Orthorhombic Na2SnI3Cl from first principles

This crystal was modelled from Na2SnBr4 (Cmmm; itself a constructed crystal) by replacing Br by I, then replacing 25% of the I by Cl in an ordered pattern.

Method
VASP relaxed the cell in PBEsol, with PBE PAW potentials (Na_pv, Cl, Sn_d, I), a 450 eV cutoff, Gaussian smearing of 0.02 eV. A copy was also relaxed with the hybrid HSE06 (VASP) and the machine-learned potential PET-OMat-S.

Computing times, on virtual CPUs of a shared Intel Xeon server
Method | k-points | One run
PBEsol (VASP) | 4×4×6 | not given
r2SCAN (GPAW) | 4×4×6 | 5 min on 8 CPUs
TASK (GPAW) | 4×4×6 | 3.3 min on 2 CPUs
HSE06 (VASP) | 3×3×4 | not given
PET-OMat-S | n/a | under 1 s on 1 CPU
One run is the wall time to compute the 7-atom cell from scratch, at fixed geometry with those k-points, plus any analysis of its bands, orbitals and charges, which differs between methods. Semilocal runs correct the energies, forces and stresses of HSE06 (VASP) for a coarse k-mesh, and a single run's time leaves them out.

Spin-orbit coupling is left out of the properties listed below, though the crystal holds I. The formation energy's elemental references include the I2 molecule. The HSE06 k-mesh is coarse, which can put its gap about 0.05 eV off.

Structure
The crystal is orthorhombic (Amm2). Its primitive cell in JSON:
{"lattice_angstrom": [[4.5844, -6.009, 0.0], [4.5844, 6.009, 0.0], [0.0, 0.0, 4.4353]], "species": ["Na", "Na", "Cl", "I", "I", "I", "Sn"], "fractional": [[0.0132, 0.4661, 0.0], [0.4661, 0.0132, 0.0], [0.296, 0.296, 0.0], [0.7414, 0.7414, 0.0], [0.7534, 0.2286, 0.5], [0.2286, 0.7534, 0.5], [0.5013, 0.5013, 0.5]]}

Stability
At 0 K, PBEsol finds no imaginary vibration at the zone centre. Its PBEsol energy of mixing from Na2SnI4 and Na2SnCl4 in the Cmmm structure is +12 meV/atom.

Properties
Method | Band gap (eV) | Formation energy (eV/atom) | Volume per atom (Å³) | Bulk modulus (GPa)
PBEsol | 2.08 | −1.190 | 34.91 | 13
HSE06 | 2.88 | −1.190 | 36.74 | n/a
PET-OMat-S | n/a | −1.201 | 37.44 | 11

In PBEsol the gap is indirect; the valence edge is mainly I p and Sn s; the conduction edge is mainly Sn p.